Relaxed structures: KLiBr2

One point defect at a time was put into KLiBr2: Li vacancy; Br vacancy (4-fold site). The perfect cell has 32 atoms. Its lattice was held, and the atoms relaxed.

KLiBr2 (Cmcm), relaxed in PBEsol (GPAW):
{"group": "Cmcm", "cell": {"a": 4.252, "b": 14.477, "c": 7.495}, "sites": [["Br", "4a", 0, 0, 0], ["Br", "4c", 0, 0.2914, 0.75], ["K", "4c", 0, 0.3807, 0.25], ["Li", "4c", 0, 0.1158, 0.25]]}

A neutral Li vacancy in KLiBr2 (Cmcm), 32-atom cell, spin-polarized, relaxed in PBEsol (GPAW):
31
Lattice="-6.3786 -7.2384 0 -2.1262 7.2384 -7.4945 2.1262 -7.2384 -7.4945" pbc="T T T"
K -4.259 -5.501 -13.317
Li 0 -1.7 -13.176
Br -2.136 -3.025 -13.126
Br -6.368 -7.229 -11.286
Br -4.135 0.035 -11.256
Br -2.262 -7.275 -11.237
K -4.275 -9.232 -9.368
Li -2.258 -5.569 -9.368
Li -6.375 -5.532 -9.368
Br -0.171 -4.265 -9.368
Br -4.304 -4.147 -9.368
K -2.109 -1.743 -9.368
K -6.331 -1.625 -9.368
Li -4.112 1.736 -9.368
Br -2.047 3.12 -9.368
Br -2.262 -7.275 -7.499
Br -6.368 -7.229 -7.451
Br -4.135 0.035 -7.48
K -0.006 -5.494 -5.904
Br -6.378 -3.029 -5.655
Br -4.252 -10.267 -5.586
Li -2.134 -8.917 -5.603
Br -2.136 -3.025 -5.611
Li -4.26 -1.678 -5.639
Li 0 -1.7 -5.561
K -4.259 -5.501 -5.419
K -2.132 1.744 -5.338
Br 0.007 -0.029 -3.693
Br -4.084 -4.226 -1.874
K -2.146 -1.676 -1.874
Br 0.007 -0.029 -0.054

A neutral Li vacancy in KLiBr2 (Cmcm), 32-atom cell, spin-polarized, relaxed in r2SCAN (VASP):
31
Lattice="-6.4143 -7.2801 0 -2.1381 7.2801 -7.5501 2.1381 -7.2801 -7.5501" pbc="T T T"
K -4.281 -5.518 -13.365
Li -0.004 -1.689 -13.256
Br -2.151 -3.004 -13.222
Br -6.413 -7.277 -11.362
Br -2.252 -7.317 -11.319
Br -4.179 0.034 -11.34
K -4.29 -9.286 -9.438
Li -6.418 -5.595 -9.438
Li -2.252 -5.629 -9.438
Br -0.173 -4.312 -9.438
Br -4.326 -4.232 -9.438
K -2.141 -1.768 -9.438
K -6.37 -1.665 -9.438
Li -4.133 1.711 -9.438
Br -2.062 3.087 -9.438
Br -2.252 -7.317 -7.556
Br -6.413 -7.277 -7.513
Br -4.179 0.034 -7.535
K -0.007 -5.511 -5.905
Br -4.276 -10.285 -5.653
Br -6.414 -3.005 -5.673
Br -2.151 -3.004 -5.653
Li -4.287 -1.659 -5.679
Li -2.149 -8.939 -5.646
Li -0.004 -1.689 -5.619
K -4.281 -5.518 -5.51
K -2.145 1.769 -5.42
Br -6.403 -7.308 -3.737
Br -4.09 -4.275 -1.888
K -2.143 -1.695 -1.888
Br -6.403 -7.308 -0.038

A neutral Br vacancy (4-fold site) in KLiBr2 (Cmcm), 32-atom cell, spin-polarized, relaxed in PBEsol (GPAW):
31
Lattice="-6.3786 -7.2384 0 -2.1262 7.2384 -7.4945 2.1262 -7.2384 -7.4945" pbc="T T T"
K -4.248 -5.515 -13.197
Br -2.125 -3.016 -13.157
Li 0.003 -1.671 -13.105
Br -6.36 -7.216 -11.243
Br -2.15 -7.215 -11.239
Br -4.234 -0.021 -11.236
K -4.26 -8.984 -9.368
Li -6.277 -5.534 -9.368
Li -2.249 -5.53 -9.368
Br -0.05 -4.237 -9.368
K -6.373 -1.734 -9.368
K -2.102 -1.709 -9.368
Li -4.223 1.67 -9.368
Br -2.085 3.004 -9.368
Br -6.36 -7.216 -7.493
Br -2.15 -7.215 -7.498
Br -4.234 -0.021 -7.501
Br -4.252 -10.259 -5.654
Li -2.127 -8.912 -5.64
K 0 -5.509 -5.628
Br -6.378 -3.021 -5.587
Br -2.125 -3.016 -5.579
Li -4.254 -1.673 -5.602
Li 0.003 -1.671 -5.631
K -2.126 1.729 -5.614
K -4.248 -5.515 -5.539
Br -0.009 -0.014 -3.74
Li -6.411 -5.57 -1.874
Br -4.253 -4.253 -1.874
K -2.139 -1.736 -1.874
Br -0.009 -0.014 -0.007
